Relaxed structures: P4/nmm LaOF(101) on P63/mmc MoS2(0001)

2 cells of LaOF(101) on 7 of MoS2(0001), with [010] along [5-4-10]; the film is strained by +3.5% and +2.8% in the plane and −2.9% along its normal. The learned potential PET-MAD placed the film on the substrate, for up to three pairs of terminations. DFT then relaxed up to 6 Å on each side of the interface, with the rest of the substrate held and the rest of the film rigid, and the same atoms of each slab alone.

The interface (24 F, 24 La, 28 Mo, 24 O and 56 S atoms), relaxed in r2SCAN+rVV10:
156
Lattice="-1.5874 8.2483 0 -6.3495 -5.4989 0 0 0 56" pbc="T T F"
S -6.351 -1.832 7.065
S -3.176 -1.832 7.065
S -4.763 0.918 7.065
S -1.589 0.918 7.065
S -6.351 3.667 7.065
S -3.176 3.667 7.065
S -1.589 6.417 7.065
Mo -6.352 -3.666 8.62
Mo -4.764 -0.916 8.62
Mo -1.59 -0.916 8.62
Mo -6.352 1.833 8.62
Mo -3.177 1.833 8.62
Mo -4.764 4.583 8.62
Mo -1.59 4.583 8.62
S -6.352 -1.831 10.176
S -3.177 -1.831 10.176
S -4.764 0.918 10.176
S -1.589 0.918 10.176
S -6.352 3.668 10.176
S -3.177 3.668 10.176
S -1.589 6.417 10.176
S -6.349 -3.666 13.226
S -4.762 -0.916 13.226
S -1.587 -0.916 13.226
S -6.349 1.833 13.226
S -3.175 1.833 13.226
S -4.762 4.582 13.226
S -1.587 4.582 13.226
Mo -6.349 -1.833 14.782
Mo -3.175 -1.833 14.782
Mo -4.762 0.916 14.782
Mo -1.587 0.916 14.782
Mo -6.349 3.666 14.782
Mo -3.175 3.666 14.782
Mo -1.587 6.415 14.782
S -6.349 -3.666 16.337
S -4.762 -0.916 16.337
S -1.587 -0.916 16.337
S -6.349 1.833 16.337
S -3.175 1.833 16.337
S -4.762 4.582 16.337
S -1.587 4.582 16.337
S -6.349 -1.833 19.427
S -3.175 -1.833 19.427
S -4.762 0.916 19.427
S -1.587 0.916 19.427
S -6.349 3.666 19.427
S -3.175 3.666 19.427
S -1.587 6.415 19.427
Mo -6.349 -3.666 20.983
Mo -4.762 -0.916 20.983
Mo -1.587 -0.916 20.983
Mo -6.349 1.833 20.983
Mo -3.175 1.833 20.983
Mo -4.762 4.582 20.983
Mo -1.587 4.582 20.983
S -6.349 -1.833 22.538
S -3.175 -1.833 22.538
S -4.762 0.916 22.538
S -1.587 0.916 22.538
S -6.349 3.666 22.538
S -3.175 3.666 22.538
S -1.587 6.415 22.538
S -6.346 -3.655 25.623
S -4.757 -0.912 25.638
S -1.581 -0.918 25.616
S -6.336 1.844 25.62
S -3.175 1.839 25.627
S -4.751 4.585 25.628
S -1.576 4.582 25.629
Mo -6.344 -1.831 27.193
Mo -3.163 -1.835 27.183
Mo -4.758 0.927 27.19
Mo -1.585 0.916 27.169
Mo -6.347 3.675 27.177
Mo -3.166 3.668 27.187
Mo -1.573 6.424 27.17
S -6.359 -3.671 28.736
S -4.749 -0.911 28.742
S -1.568 -0.917 28.718
S -3.166 1.833 28.746
S -6.346 1.855 28.733
S -4.752 4.579 28.745
S -1.579 4.598 28.742
O -5.02 -3.27 31.426
O -5.816 0.818 31.441
F -2.759 3.572 31.472
F -1.999 -0.52 31.587
La -5.272 3.09 32.04
La -4.483 -1.034 32.055
La -0.898 1.797 32.199
La -1.689 5.904 32.204
O -6.662 -1.459 32.908
O -7.434 2.67 32.887
F -4.26 5.396 32.944
F -3.494 1.335 32.956
F -4.27 -0.998 34.523
O -1.043 1.76 34.527
F -5.073 3.135 34.514
O -1.837 5.889 34.526
La -6.808 -1.486 35.245
La -7.599 2.641 35.236
La -3.253 1.34 35.409
La -4.046 5.465 35.408
F -5.015 -3.28 36.105
O -1.864 -0.531 36.109
F -5.809 0.844 36.105
O -2.657 3.593 36.109
F -6.603 -1.446 37.778
O -3.407 1.311 37.772
F -7.397 2.678 37.778
O -4.201 5.435 37.772
La -2.025 -0.553 38.469
La -2.819 3.571 38.469
La -4.803 -3.242 38.642
La -5.596 0.882 38.642
O -4.213 -0.983 39.339
F -1.015 1.766 39.335
O -5.007 3.141 39.339
F -1.809 5.89 39.335
O -4.963 -3.266 41.002
F -1.809 -0.523 41.008
O -5.757 0.858 41.002
F -2.603 3.601 41.008
La -4.375 -1.006 41.699
La -5.169 3.119 41.699
La -0.803 1.805 41.872
La -1.597 5.929 41.872
O -6.563 -1.436 42.569
F -3.365 1.314 42.565
O -7.357 2.689 42.569
F -4.159 5.438 42.565
F -4.159 -0.976 44.238
O -0.963 1.781 44.232
F -4.953 3.149 44.238
O -1.757 5.905 44.232
La -6.725 -1.47 44.936
La -7.519 2.654 44.936
La -3.157 1.356 45.109
La -3.95 5.48 45.109
F -4.902 -3.257 45.84
O -1.779 -0.517 45.824
F -5.696 0.867 45.84
O -2.573 3.607 45.824
F -6.472 -1.423 47.396
O -3.333 1.323 47.434
F -7.265 2.701 47.396
O -4.126 5.447 47.434
La -1.939 -0.55 48.171
La -2.733 3.574 48.171
La -4.664 -3.207 48.323
La -5.458 0.917 48.323
O -4.103 -0.966 48.949
O -4.897 3.158 48.949
F -0.908 1.788 49
F -1.702 5.912 49

The strained slab of P4/nmm LaOF(101) alone (24 F, 24 La and 24 O atoms), relaxed in r2SCAN+rVV10:
72
Lattice="-1.5874 8.2483 0 -6.3495 -5.4989 0 0 0 30.72" pbc="T T F"
O -5.032 -3.275 6.601
F -1.956 -0.544 6.607
O -5.825 0.848 6.603
F -2.747 3.579 6.606
La -4.49 -1.034 7.222
La -5.285 3.091 7.222
La -0.891 1.798 7.381
La -1.683 5.922 7.381
O -6.651 -1.45 8.088
F -3.468 1.303 8.126
O -7.444 2.676 8.087
F -4.263 5.425 8.125
F -4.268 -0.991 9.69
O -1.043 1.769 9.714
F -5.062 3.132 9.69
O -1.837 5.893 9.713
La -6.806 -1.479 10.427
La -7.599 2.645 10.427
La -3.249 1.346 10.592
La -4.042 5.47 10.593
F -5.013 -3.275 11.292
O -1.862 -0.526 11.296
F -5.807 0.849 11.292
O -2.656 3.598 11.296
F -6.601 -1.441 12.965
O -3.405 1.316 12.96
F -7.395 2.683 12.965
O -4.199 5.44 12.96
La -2.024 -0.548 13.656
La -2.817 3.576 13.656
La -4.801 -3.237 13.829
La -5.595 0.887 13.829
O -4.212 -0.978 14.526
F -1.013 1.771 14.522
O -5.005 3.146 14.526
F -1.807 5.896 14.522
O -4.962 -3.261 16.189
F -1.808 -0.518 16.195
O -5.755 0.863 16.189
F -2.601 3.606 16.195
La -4.373 -1 16.886
La -5.167 3.124 16.886
La -0.801 1.81 17.059
La -1.595 5.934 17.059
O -6.561 -1.43 17.756
F -3.363 1.319 17.752
O -7.355 2.694 17.756
F -4.157 5.443 17.752
F -4.157 -0.97 19.425
O -0.962 1.786 19.419
F -4.951 3.154 19.425
O -1.755 5.91 19.419
La -6.723 -1.465 20.123
La -7.517 2.659 20.123
La -3.155 1.361 20.296
La -3.949 5.485 20.296
F -4.9 -3.252 21.027
O -1.778 -0.512 21.011
F -5.694 0.872 21.027
O -2.571 3.612 21.011
F -6.47 -1.418 22.583
O -3.331 1.328 22.621
F -7.264 2.706 22.583
O -4.125 5.452 22.621
La -1.938 -0.545 23.358
La -2.732 3.579 23.358
La -4.662 -3.202 23.51
La -5.456 0.922 23.51
O -4.102 -0.961 24.136
O -4.896 3.163 24.136
F -0.906 1.793 24.187
F -1.7 5.917 24.187
